Relaxed surfaces of Ti2MoSi (Ama2)

Miller indices refer to the conventional cell with roughly a = 5.0 Å, b = 6.9 Å, c = 6.9 Å. A slab's termination, or an adsorbate's site, needn't be the most stable one. Unless it was free, the lattice is the bulk crystal's, which may come from another functional.

A (011) slab (12 Mo, 12 Si and 24 Ti atoms), relaxed in r2SCAN with the first 16 atoms held:
48
Lattice="4.914 0 0 0 9.8814 0 0 0 28.2632" pbc="T T F"
Ti 3.686 2.338 12.291
Ti 3.686 7.279 12.291
Mo 1.229 1.137 13.496
Si 3.686 4.886 13.537
Mo 1.229 6.078 13.496
Si 3.686 9.826 13.537
Ti 1.229 3.622 13.583
Ti 1.229 8.563 13.583
Mo 3.686 2.409 14.776
Mo 3.686 7.35 14.776
Si 1.229 2.361 15.968
Ti 0 4.866 15.973
Ti 2.457 4.866 15.973
Si 1.229 7.302 15.968
Ti 0 9.807 15.973
Ti 2.457 9.807 15.973
Ti 3.686 2.211 7.399
Ti 3.686 7.152 7.399
Ti 1.229 3.584 8.653
Si 3.686 4.812 8.66
Ti 1.229 8.525 8.653
Si 3.686 9.753 8.66
Mo 1.229 1.148 8.752
Mo 1.229 6.089 8.752
Mo 3.686 2.359 9.718
Mo 3.686 7.299 9.718
Ti 0.014 4.885 11.049
Ti 2.443 4.885 11.049
Ti 0.014 9.826 11.049
Ti 2.443 9.826 11.049
Si 1.229 2.398 11.088
Si 1.229 7.339 11.088
Ti 3.686 2.333 17.237
Ti 3.686 7.274 17.237
Mo 1.229 1.108 18.413
Si 3.686 4.836 18.413
Mo 1.229 6.048 18.413
Si 3.686 9.777 18.413
Ti 1.229 3.592 18.472
Ti 1.229 8.533 18.472
Mo 3.686 2.376 19.908
Mo 3.686 7.317 19.908
Si 1.229 2.357 20.795
Ti 0 4.88 20.781
Ti 2.457 4.88 20.781
Si 1.229 7.298 20.795
Ti 0 9.82 20.781
Ti 2.457 9.82 20.781

A (011) slab (24 Mo, 24 Si and 48 Ti atoms, net moment 2.7 μB), relaxed in r2SCAN with the first 36 atoms held:
96
Lattice="9.8281 0 0 4.914 9.8814 0 0 0 29.5218" pbc="T T F"
Ti 6.143 2.603 12.291
Ti 11.057 2.603 12.291
Ti 6.143 7.543 12.291
Ti 11.057 7.543 12.291
Si 1.229 0.055 13.537
Si 6.143 0.055 13.537
Mo 3.686 3.804 13.496
Mo 8.6 3.804 13.496
Si 6.143 4.996 13.537
Si 11.057 4.996 13.537
Mo 8.6 8.744 13.496
Mo 13.514 8.744 13.496
Ti 3.686 1.319 13.583
Ti 8.6 1.319 13.583
Ti 3.686 6.259 13.583
Ti 8.6 6.259 13.583
Mo 6.143 2.532 14.776
Mo 11.057 2.532 14.776
Mo 6.143 7.472 14.776
Mo 11.057 7.472 14.776
Ti 2.457 0.074 15.973
Ti 4.914 0.074 15.973
Ti 7.371 0.074 15.973
Ti 9.828 0.074 15.973
Si 3.686 2.58 15.968
Si 8.6 2.58 15.968
Ti 4.914 5.015 15.973
Ti 7.371 5.015 15.973
Ti 9.828 5.015 15.973
Ti 12.285 5.015 15.973
Si 8.6 7.521 15.968
Si 13.514 7.521 15.968
Ti 6.143 2.633 17.231
Ti 11.057 2.633 17.231
Ti 6.143 7.573 17.231
Ti 11.057 7.573 17.231
Ti 11.057 2.729 7.435
Ti 6.143 7.644 7.446
Si 6.143 5.047 8.62
Ti 3.685 6.326 8.646
Ti 8.6 6.326 8.646
Si 1.229 0.139 8.684
Si 6.143 0.079 8.654
Ti 3.713 1.382 8.655
Ti 8.572 1.382 8.655
Si 11.057 5.065 8.669
Mo 3.672 3.802 8.799
Mo 8.613 3.802 8.799
Mo 8.592 8.745 8.798
Mo 13.521 8.745 8.798
Mo 6.143 2.592 9.598
Mo 11.057 7.524 9.605
Mo 11.057 2.582 9.763
Mo 6.143 7.534 9.774
Ti 2.497 0.053 11.064
Ti 4.93 0.065 11.057
Ti 7.355 0.065 11.057
Ti 9.788 0.053 11.064
Si 3.708 2.542 11.1
Si 8.577 2.542 11.1
Ti 4.912 4.981 11.051
Ti 7.373 4.981 11.051
Ti 9.811 5.018 11.056
Ti 12.302 5.018 11.056
Si 8.622 7.486 11.097
Si 13.491 7.486 11.097
Si 1.229 0.142 18.429
Si 6.143 0.079 18.428
Mo 3.645 3.847 18.428
Mo 8.64 3.847 18.428
Si 6.143 5.066 18.374
Mo 8.595 8.792 18.43
Mo 13.518 8.792 18.43
Ti 3.663 1.35 18.489
Ti 8.623 1.35 18.489
Si 11.057 5.053 18.457
Ti 3.631 6.294 18.484
Ti 8.654 6.294 18.484
Mo 6.143 2.546 19.782
Mo 6.143 7.516 19.788
Mo 11.057 2.615 19.903
Mo 11.057 7.487 19.909
Ti 4.934 5.051 20.744
Ti 7.351 5.051 20.744
Ti 2.416 0.112 20.846
Ti 4.917 0.086 20.81
Ti 7.368 0.086 20.81
Ti 9.869 0.112 20.846
Si 3.689 2.604 20.827
Si 8.596 2.604 20.827
Si 8.595 7.541 20.829
Si 13.518 7.541 20.829
Ti 9.85 5.03 20.852
Ti 12.263 5.03 20.852
Ti 6.143 2.706 22.108
Ti 6.143 7.396 22.124

A (100) slab (12 Mo, 12 Si and 24 Ti atoms), relaxed in r2SCAN:
48
Lattice="6.966 0 0 0 7.0084 0 0 0 29.4421" pbc="T T F"
Ti 3.468 3.371 7.322
Ti 6.052 2.622 8.626
Si 5.231 5.199 8.624
Ti 2.604 6.113 8.618
Mo 4.371 0.887 8.739
Si 1.812 1.745 8.665
Mo 0.979 4.3 8.73
Ti 0.025 6.941 9.561
Ti 3.49 3.504 9.774
Ti 0.899 2.685 11.002
Ti 4.405 6.195 10.995
Mo 2.593 0.885 11.072
Si 5.218 1.787 11.072
Mo 6.089 4.402 11.066
Si 1.719 5.307 11.058
Ti 0.001 0.019 12.24
Ti 3.485 3.514 12.305
Mo 4.378 0.909 13.482
Si 1.745 1.777 13.495
Ti 6.054 2.703 13.493
Mo 0.896 4.416 13.479
Si 5.244 5.294 13.488
Ti 2.565 6.21 13.482
Ti 3.471 3.495 14.724
Ti 0.011 6.999 14.718
Si 1.738 5.282 15.948
Ti 4.395 6.208 15.949
Mo 2.587 0.912 15.964
Si 5.205 1.789 15.954
Ti 0.918 2.706 15.961
Mo 6.071 4.414 15.96
Ti 6.964 0.01 17.137
Ti 3.482 3.523 17.203
Mo 4.36 0.898 18.376
Si 1.763 1.803 18.384
Ti 6.044 2.691 18.447
Mo 0.89 4.389 18.37
Si 5.231 5.291 18.371
Ti 2.584 6.189 18.44
Ti 6.959 0 19.668
Ti 3.458 3.438 19.881
Mo 2.503 0.796 20.712
Mo 6.077 4.392 20.703
Si 5.218 1.695 20.819
Ti 0.879 2.61 20.823
Si 1.67 5.25 20.778
Ti 4.397 6.126 20.817
Ti 0.017 6.877 22.12

A (110) slab (12 Mo, 12 Si and 24 Ti atoms), relaxed in r2SCAN:
48
Lattice="7.0084 0 0 0 8.5248 0 0 0 25.7062" pbc="T T F"
Ti 6.296 2.808 7.478
Mo 4.171 7.249 7.607
Ti 6.868 8.336 7.701
Ti 3.46 4.034 7.764
Si 1.769 2.031 8.026
Si 1.719 6.293 7.987
Ti 6.07 5.723 8.317
Mo 4.53 1.453 8.405
Mo 0.85 4.215 9.339
Ti 2.702 8.471 9.338
Ti 3.565 5.665 9.747
Ti 7.005 1.34 9.826
Si 5.266 3.535 9.859
Si 5.293 7.789 9.872
Ti 2.708 2.877 10.345
Mo 0.865 7.136 10.352
Mo 4.406 1.374 11.336
Ti 6.172 5.624 11.328
Ti 7 2.859 11.845
Si 1.757 4.991 11.835
Si 1.767 0.702 11.867
Ti 3.481 7.097 11.858
Ti 6.188 0.017 12.33
Mo 4.398 4.267 12.347
Ti 2.684 2.802 13.377
Mo 0.894 7.077 13.359
Si 5.272 2.117 13.839
Ti 6.985 4.247 13.848
Si 5.262 6.353 13.871
Ti 3.496 8.485 13.861
Mo 0.902 1.446 14.37
Ti 2.668 5.72 14.378
Mo 4.369 4.208 15.354
Ti 6.212 8.468 15.362
Si 1.789 3.556 15.834
Si 1.762 7.81 15.847
Ti 3.501 1.479 15.88
Ti 0.06 5.679 15.959
Ti 6.206 2.873 16.368
Mo 4.354 7.13 16.367
Mo 1.026 1.366 17.301
Ti 2.565 5.621 17.389
Si 5.273 0.788 17.68
Si 5.223 5.051 17.719
Ti 6.964 7.31 17.942
Ti 3.364 3.008 18.005
Mo 0.667 4.096 18.099
Ti 2.792 0.011 18.229

A (101) slab (12 Mo, 12 Si and 24 Ti atoms, net moment 1.2 μB), relaxed in r2SCAN with the first 16 atoms held:
48
Lattice="6.966 0 0 0 8.5595 0 0 0 25.7935" pbc="T T F"
Mo 6.064 2.882 11.374
Mo 4.385 7.162 11.374
Ti 3.483 1.441 11.863
Si 1.713 3.598 11.875
Ti 0 5.72 11.863
Si 1.77 7.878 11.875
Ti 6.055 0.078 12.408
Ti 4.394 4.358 12.408
Mo 0.902 1.472 13.385
Mo 2.581 5.752 13.385
Ti 3.483 0.03 13.875
Si 5.253 2.188 13.887
Ti 0 4.31 13.875
Si 5.196 6.467 13.887
Ti 2.572 2.947 14.42
Ti 0.911 7.227 14.42
Mo 4.066 1.322 7.681
Mo 6.384 5.601 7.682
Ti 6.933 0.158 7.757
Ti 3.515 4.438 7.758
Si 1.671 2.253 8.024
Si 1.813 6.535 8.023
Ti 5.993 2.831 8.37
Ti 4.456 7.111 8.369
Mo 2.674 0.041 9.354
Mo 0.81 4.321 9.353
Ti 3.516 2.895 9.79
Ti 6.934 7.176 9.79
Si 5.25 0.728 9.902
Si 5.199 5.009 9.903
Ti 0.863 1.456 10.407
Ti 2.62 5.736 10.408
Mo 6.097 0.104 15.408
Mo 4.352 4.384 15.409
Si 1.748 0.756 15.867
Ti 0.025 2.847 15.93
Si 1.734 5.036 15.866
Ti 3.459 7.126 15.93
Ti 4.345 1.458 16.433
Ti 6.105 5.739 16.431
Mo 2.419 2.927 17.357
Mo 1.065 7.205 17.358
Si 5.22 3.523 17.756
Si 5.231 7.804 17.756
Ti 0.04 1.183 17.929
Ti 3.445 5.46 17.925
Ti 2.687 0.048 18.315
Ti 0.796 4.327 18.316

A (131) slab (24 Mo, 24 Si and 48 Ti atoms), relaxed in r2SCAN with the first 32 atoms held:
96
Lattice="8.5595 0 0 0.096 13.9364 0 0 0 25.8375" pbc="T T F"
Mo 2.882 0.019 11.372
Ti 7.179 5.218 11.393
Mo 2.93 6.987 11.372
Ti 7.227 12.186 11.393
Ti 0.078 0.92 11.882
Si 2.188 2.602 11.926
Si 6.467 2.63 11.877
Mo 4.341 4.343 11.93
Ti 0.126 7.888 11.882
Si 2.236 9.57 11.926
Si 6.515 9.598 11.877
Mo 4.389 11.311 11.93
Ti 5.768 6.96 12.398
Ti 5.816 13.928 12.398
Ti 1.537 5.235 12.454
Ti 1.585 12.203 12.454
Ti 4.31 1.734 13.404
Mo 0.061 3.504 13.383
Ti 4.358 8.703 13.404
Mo 0.109 10.472 13.383
Mo 1.472 0.86 13.941
Ti 5.817 4.404 13.893
Si 3.646 6.115 13.889
Si 7.926 6.087 13.937
Mo 1.52 7.828 13.941
Ti 5.865 11.373 13.893
Si 3.694 13.083 13.889
Si 7.974 13.055 13.937
Ti 2.899 3.477 14.409
Ti 2.947 10.445 14.409
Ti 7.227 1.751 14.465
Ti 7.275 8.72 14.465
Ti 4.531 4.895 7.498
Ti 4.579 11.863 7.498
Mo 0.187 0.303 7.755
Ti 5.734 1.001 7.836
Mo 0.235 7.272 7.755
Ti 5.782 7.969 7.836
Si 3.575 2.528 8.045
Si 7.835 2.718 7.976
Mo 1.369 4.416 8.004
Si 3.623 9.496 8.045
Si 7.883 9.687 7.976
Mo 1.417 11.384 8.004
Ti 7.334 5.308 8.401
Ti 2.961 6.818 8.378
Ti 7.383 12.276 8.401
Ti 3.009 13.786 8.378
Ti 1.471 1.694 9.377
Mo 5.798 3.547 9.389
Ti 1.519 8.662 9.377
Mo 5.846 10.515 9.389
Mo 7.147 0.839 9.789
Ti 2.94 4.364 9.845
Mo 7.195 7.807 9.789
Ti 2.988 11.332 9.845
Si 5.075 6.096 9.889
Si 5.123 13.064 9.889
Si 0.848 6.083 9.951
Si 0.896 13.052 9.951
Ti 4.362 1.71 10.431
Ti 0.073 3.539 10.368
Ti 4.41 8.678 10.431
Ti 0.121 10.508 10.368
Mo 5.725 0.071 15.392
Ti 1.444 5.202 15.413
Mo 5.773 7.039 15.392
Ti 1.492 12.17 15.413
Ti 2.973 0.908 15.926
Si 0.769 2.613 15.903
Si 5.068 2.653 15.879
Ti 3.021 7.876 15.926
Si 0.817 9.581 15.903
Si 5.116 9.621 15.879
Mo 7.262 4.345 16.068
Mo 7.31 11.313 16.068
Ti 0.055 0.039 16.411
Ti 0.103 7.007 16.411
Ti 4.385 5.259 16.458
Ti 4.433 12.227 16.458
Mo 2.887 3.401 17.285
Mo 2.935 10.369 17.285
Ti 7.104 1.843 17.423
Ti 7.152 8.811 17.423
Si 2.314 6.082 17.785
Si 6.519 6.169 17.776
Si 2.362 13.05 17.785
Si 6.567 13.137 17.776
Mo 4.572 1.06 17.918
Mo 4.62 8.028 17.918
Ti 0.237 4.406 17.958
Ti 0.285 11.374 17.958
Ti 1.583 1.639 18.323
Ti 5.458 3.597 18.345
Ti 1.631 8.607 18.323
Ti 5.506 10.565 18.345

A (113) slab (24 Mo, 24 Si and 48 Ti atoms), relaxed in r2SCAN with the first 32 atoms held:
96
Lattice="8.5248 0 0 -0.0269 13.9367 0 0 0 25.817" pbc="T T F"
Ti 7.108 1.778 11.389
Ti 7.095 8.746 11.389
Ti 2.882 0.053 11.464
Ti 2.869 7.021 11.464
Mo 4.292 2.648 11.923
Si 2.154 4.391 11.92
Si 6.371 4.419 11.904
Ti 8.489 6.193 11.945
Mo 4.278 9.617 11.923
Si 2.141 11.36 11.92
Si 6.357 11.388 11.904
Ti 8.475 13.162 11.945
Ti 5.692 0.042 12.398
Mo 1.401 1.812 12.409
Ti 5.679 7.011 12.398
Mo 1.387 8.78 12.409
Ti 4.262 5.275 13.408
Ti 4.249 12.244 13.408
Ti 0.036 3.55 13.483
Ti 0.023 10.519 13.483
Si 3.538 0.948 13.923
Si 7.846 0.92 13.939
Mo 1.445 6.146 13.942
Si 3.525 7.917 13.923
Si 7.833 7.889 13.939
Mo 1.432 13.114 13.942
Ti 5.656 2.723 13.965
Ti 5.643 9.691 13.965
Ti 2.846 3.54 14.417
Mo 7.079 5.31 14.428
Ti 2.833 10.508 14.417
Mo 7.066 12.278 14.428
Ti 0.084 0.016 7.536
Ti 4.476 2.026 7.462
Ti 0.07 6.984 7.536
Ti 4.462 8.995 7.462
Ti 5.557 6.148 7.901
Ti 5.544 13.116 7.901
Mo 1.205 2.653 8.001
Si 3.489 4.437 8.033
Si 7.75 4.378 8.041
Mo 1.191 9.622 8.001
Si 7.737 11.346 8.041
Si 3.476 11.405 8.033
Ti 2.902 0.156 8.411
Ti 2.889 7.124 8.411
Mo 7.185 1.673 8.506
Mo 7.172 8.641 8.506
Ti 5.687 3.503 9.421
Ti 1.413 5.274 9.382
Ti 5.674 10.472 9.421
Ti 1.4 12.243 9.382
Mo 7.053 6.166 9.848
Mo 7.039 13.135 9.848
Si 4.959 0.914 9.916
Ti 2.829 2.662 9.876
Si 4.945 7.883 9.916
Ti 2.816 9.63 9.876
Si 0.771 0.901 9.954
Si 0.758 7.87 9.954
Ti 0.062 3.471 10.384
Mo 4.282 5.299 10.426
Ti 0.048 10.439 10.384
Mo 4.268 12.268 10.426
Ti 1.425 1.839 15.432
Ti 1.411 8.807 15.432
Ti 5.666 6.963 15.509
Ti 5.652 13.932 15.509
Si 0.692 4.424 15.911
Si 4.955 4.401 15.936
Si 0.678 11.392 15.911
Si 4.941 11.369 15.936
Mo 7.185 2.69 16.041
Ti 2.807 6.14 16.028
Mo 7.171 9.658 16.041
Ti 2.793 13.108 16.028
Ti 0.036 0.023 16.426
Ti 0.023 6.991 16.426
Mo 4.255 1.854 16.463
Mo 4.242 8.823 16.463
Ti 7.067 5.197 17.42
Ti 7.054 12.166 17.42
Ti 2.784 3.681 17.478
Ti 2.77 10.65 17.478
Si 6.421 0.915 17.815
Si 2.232 0.976 17.833
Si 2.218 7.944 17.833
Si 6.408 7.884 17.815
Mo 4.485 6.073 17.875
Mo 4.471 13.041 17.875
Ti 0.092 2.759 18.014
Ti 0.079 9.727 18.014
Mo 1.176 5.512 18.176
Mo 1.163 12.48 18.176
Ti 5.472 3.344 18.299
Ti 5.458 10.313 18.299

A (120) slab (16 Mo, 16 Si and 32 Ti atoms), relaxed in r2SCAN:
64
Lattice="7.0084 0 0 0 12.0464 0 0 0 26.1178" pbc="T T F"
Ti 6.795 7.708 7.46
Mo 4.18 6.834 7.637
Mo 4.805 9.58 7.674
Si 5.277 0.005 8.234
Si 1.731 5.977 8.256
Ti 3.423 3.769 8.79
Ti 6.049 5.537 8.804
Ti 2.737 8.55 8.796
Ti 0.005 9.928 8.771
Ti 2.657 11.747 8.766
Ti 6.337 2.495 8.854
Si 5.301 7.984 9.647
Si 1.751 1.991 9.755
Mo 4.467 1.564 10.149
Ti 3.554 6.002 10.148
Mo 4.322 10.523 10.141
Mo 0.854 4.489 10.224
Mo 0.878 7.601 10.177
Ti 0.004 12.031 10.256
Si 5.239 4.009 10.913
Si 1.757 10.067 10.93
Ti 2.677 3.563 11.619
Ti 2.677 0.464 11.658
Ti 6.937 2.002 11.665
Ti 6.138 6.445 11.661
Ti 3.46 8.053 11.658
Ti 6.182 9.556 11.653
Si 1.74 6.041 12.322
Si 5.249 12.032 12.339
Ti 6.983 4.021 13.049
Mo 4.38 2.48 13.064
Mo 4.362 5.528 13.066
Mo 0.858 8.514 13.051
Ti 3.479 10.021 13.069
Mo 0.875 11.562 13.054
Si 1.745 2.01 13.779
Si 5.244 8.002 13.796
Ti 6.182 1.532 14.459
Ti 2.678 4.486 14.465
Ti 6.965 5.99 14.46
Ti 2.634 7.597 14.457
Ti 6.181 10.479 14.499
Ti 3.433 12.04 14.452
Si 5.261 3.975 15.188
Si 1.735 10.033 15.205
Ti 3.508 2.011 15.862
Mo 4.382 6.442 15.941
Mo 4.358 9.553 15.893
Mo 0.962 0.432 15.969
Mo 0.818 3.519 15.976
Ti 0.05 8.041 15.97
Si 5.256 0.004 16.363
Si 1.796 6.058 16.471
Ti 3.509 4.115 17.346
Ti 6.241 5.492 17.322
Ti 2.545 8.505 17.314
Ti 6.927 10.273 17.328
Ti 2.832 11.548 17.263
Ti 6.161 2.296 17.351
Si 1.773 1.992 17.884
Si 5.235 8.065 17.862
Mo 1.301 4.463 18.445
Mo 0.676 7.208 18.481
Ti 3.291 6.335 18.658

A (211) slab (20 Mo, 20 Si and 40 Ti atoms), relaxed in r2SCAN with the first 32 atoms held:
80
Lattice="9.8814 0 0 -0.06 11.0357 0 0 0 25.1693" pbc="T T F"
Mo 3.714 2.778 10.649
Mo 8.654 2.778 10.649
Ti 4.925 0.014 10.652
Ti 9.866 0.014 10.652
Ti 1.229 2.701 10.688
Ti 6.169 2.701 10.688
Ti 4.895 5.532 10.652
Ti 9.836 5.532 10.652
Si 4.876 8.259 10.668
Si 9.816 8.259 10.668
Mo 2.412 7.15 11.219
Mo 7.352 7.15 11.219
Si 2.49 0.565 11.75
Si 7.431 0.565 11.75
Ti 2.513 4.952 12.313
Ti 7.453 4.952 12.313
Mo 3.684 9.39 12.849
Mo 8.624 9.39 12.849
Ti 4.925 1.108 12.852
Ti 9.866 1.108 12.852
Si 4.906 3.835 12.868
Si 9.846 3.835 12.868
Ti 4.895 6.626 12.852
Ti 9.836 6.626 12.852
Ti 1.199 9.313 12.888
Ti 6.139 9.313 12.888
Mo 2.442 2.726 13.419
Mo 7.382 2.726 13.419
Si 2.46 7.177 13.95
Si 7.401 7.177 13.95
Ti 2.543 0.528 14.512
Ti 7.483 0.528 14.512
Si 2.397 9.257 7.606
Si 7.338 9.257 7.606
Ti 2.474 2.701 8.011
Ti 7.414 2.701 8.011
Ti 4.851 9.799 8.309
Ti 9.792 9.799 8.309
Ti 4.867 4.312 8.401
Ti 9.808 4.312 8.401
Ti 1.123 7.137 8.52
Ti 6.063 7.137 8.52
Si -0.006 1.631 8.571
Si 4.935 1.631 8.571
Mo 3.676 7.186 8.61
Mo 8.616 7.186 8.61
Mo 2.478 0.553 9.016
Mo 7.419 0.553 9.016
Si 2.43 4.929 9.598
Si 7.371 4.929 9.598
Ti 2.449 9.395 10.161
Ti 7.389 9.395 10.161
Mo 3.676 4.984 15.03
Mo 8.617 4.984 15.03
Si -0.028 10.44 14.994
Si 4.912 10.44 14.994
Ti 4.909 2.218 15.106
Ti 9.849 2.218 15.106
Ti 4.894 7.744 15.149
Ti 9.834 7.744 15.149
Ti 1.201 4.907 15.162
Ti 6.141 4.907 15.162
Mo 2.414 9.329 15.62
Mo 7.354 9.329 15.62
Si 2.44 2.758 16.085
Si 7.381 2.758 16.085
Ti 2.388 7.136 16.696
Ti 7.329 7.136 16.696
Mo 3.845 0.667 16.985
Mo 8.786 0.667 16.985
Ti 1.269 0.485 17.186
Ti 6.21 0.485 17.186
Si 4.83 6.047 17.235
Si 9.771 6.047 17.235
Ti 4.625 9.107 17.303
Ti 9.566 9.107 17.303
Ti 4.828 3.405 17.401
Ti 9.769 3.405 17.401
Mo 2.44 4.859 17.554
Mo 7.381 4.859 17.554

A (102) slab (16 Mo, 16 Si and 32 Ti atoms), relaxed in r2SCAN with the first 24 atoms held:
64
Lattice="6.966 0 0 0 12.0709 0 0 0 25.4414" pbc="T T F"
Ti 0 4.056 10.899
Mo 4.385 5.579 10.918
Ti 3.483 10.092 10.899
Mo 0.902 11.614 10.918
Ti 4.394 2.59 10.959
Ti 0.911 8.626 10.959
Si 5.253 0.051 11.63
Si 1.77 6.086 11.63
Ti 0 2.056 12.325
Mo 2.581 3.578 12.344
Ti 3.483 8.091 12.325
Mo 6.064 9.614 12.344
Ti 2.572 0.59 12.385
Ti 6.055 6.625 12.385
Si 5.196 4.086 13.056
Si 1.713 10.121 13.056
Ti 0 0.055 13.752
Mo 4.385 1.578 13.771
Ti 0.911 4.625 13.812
Ti 3.483 6.091 13.752
Mo 0.902 7.613 13.771
Ti 4.394 10.66 13.812
Si 1.77 2.085 14.483
Si 5.253 8.121 14.483
Si 1.69 6.025 7.641
Si 5.173 12.06 7.641
Ti 3.495 2.277 8.049
Ti 0.012 8.312 8.049
Ti 0.924 0.518 8.096
Ti 4.407 6.554 8.096
Mo 0.634 3.467 8.267
Mo 4.117 9.502 8.267
Si 5.197 4.078 8.957
Si 1.714 10.113 8.957
Ti 3.43 0.055 9.459
Mo 6.173 1.518 9.463
Ti 2.577 4.506 9.528
Ti 6.913 6.091 9.459
Mo 2.69 7.553 9.463
Ti 6.06 10.541 9.528
Si 1.776 2.047 10.209
Si 5.259 8.082 10.209
Ti 3.454 4.095 15.21
Mo 6.066 5.644 15.244
Ti 6.937 10.13 15.21
Mo 2.583 11.679 15.244
Ti 6.062 2.537 15.273
Ti 2.579 8.572 15.273
Si 5.24 0.046 15.849
Si 1.757 6.081 15.849
Ti 3.516 1.971 16.585
Mo 0.988 3.651 16.61
Ti 0.033 8.006 16.585
Mo 4.471 9.687 16.61
Ti 0.792 0.609 16.678
Ti 4.275 6.644 16.678
Si 5.225 4.075 17.196
Si 1.742 10.111 17.196
Mo 5.695 1.5 17.882
Ti 0.137 5.786 17.939
Mo 2.212 7.536 17.882
Ti 3.62 11.821 17.939
Ti 2.706 4.753 17.951
Ti 6.189 10.788 17.951

A (122) slab (20 Mo, 20 Si and 40 Ti atoms), relaxed in r2SCAN with the first 32 atoms held:
80
Lattice="9.8814 0 0 4.9107 11 0 0 0 25.1524" pbc="T T F"
Mo 3.774 2.169 10.624
Mo 8.714 2.169 10.624
Si 7.461 7.669 10.625
Si 12.401 7.669 10.625
Ti 1.289 2.13 10.701
Ti 6.229 2.13 10.701
Ti 2.573 4.906 10.65
Ti 7.513 4.906 10.65
Mo 7.412 10.399 10.664
Mo 12.353 10.399 10.664
Ti 4.955 8.764 11.181
Ti 9.896 8.764 11.181
Si 4.966 4.346 11.764
Si 9.906 4.346 11.764
Ti 4.955 10.959 12.285
Ti 9.896 10.959 12.285
Si 2.55 1.059 12.832
Si 7.491 1.059 12.832
Mo 3.774 6.56 12.831
Mo 8.714 6.56 12.831
Mo 2.502 3.79 12.871
Mo 7.442 3.79 12.871
Ti 6.229 6.521 12.908
Ti 11.17 6.521 12.908
Ti 7.513 9.296 12.857
Ti 12.454 9.296 12.857
Ti 4.985 2.155 13.388
Ti 9.926 2.155 13.388
Si 4.966 8.736 13.971
Si 9.906 8.736 13.971
Ti 4.985 4.35 14.492
Ti 9.926 4.35 14.492
Si 4.967 6.646 7.616
Si 9.907 6.646 7.616
Ti 4.909 1.995 8.008
Ti 9.849 1.995 8.008
Ti 2.522 0.52 8.446
Ti 7.463 0.52 8.446
Mo 7.469 6.187 8.399
Mo 12.409 6.187 8.399
Si 2.479 3.268 8.518
Si 7.419 3.268 8.518
Ti 6.263 8.734 8.508
Ti 11.204 8.734 8.508
Mo 8.687 8.72 8.603
Mo 13.628 8.72 8.603
Ti 4.94 4.352 8.913
Ti 9.88 4.352 8.913
Si 4.946 10.974 9.638
Si 9.887 10.974 9.638
Ti 4.995 6.534 10.184
Ti 9.936 6.534 10.184
Ti 2.565 2.687 15.041
Ti 7.506 2.687 15.041
Si 2.523 5.458 15.021
Si 7.464 5.458 15.021
Mo 8.729 10.966 15.047
Mo 13.67 10.966 15.047
Ti 6.22 10.959 15.136
Ti 11.161 10.959 15.136
Mo 7.454 8.138 15.221
Mo 12.395 8.138 15.221
Ti 4.99 6.561 15.617
Ti 9.931 6.561 15.617
Si 5.055 2.13 16.067
Si 9.995 2.13 16.067
Ti 5.002 8.862 16.648
Ti 9.942 8.862 16.648
Mo 3.681 4.189 17.005
Mo 8.622 4.189 17.005
Mo 2.677 1.57 17.228
Mo 7.618 1.57 17.228
Si 7.512 9.916 17.211
Si 12.452 9.916 17.211
Ti 6.305 4.268 17.275
Ti 11.246 4.268 17.275
Ti 7.602 6.92 17.313
Ti 12.543 6.92 17.313
Ti 4.949 0.241 17.796
Ti 9.889 0.241 17.796
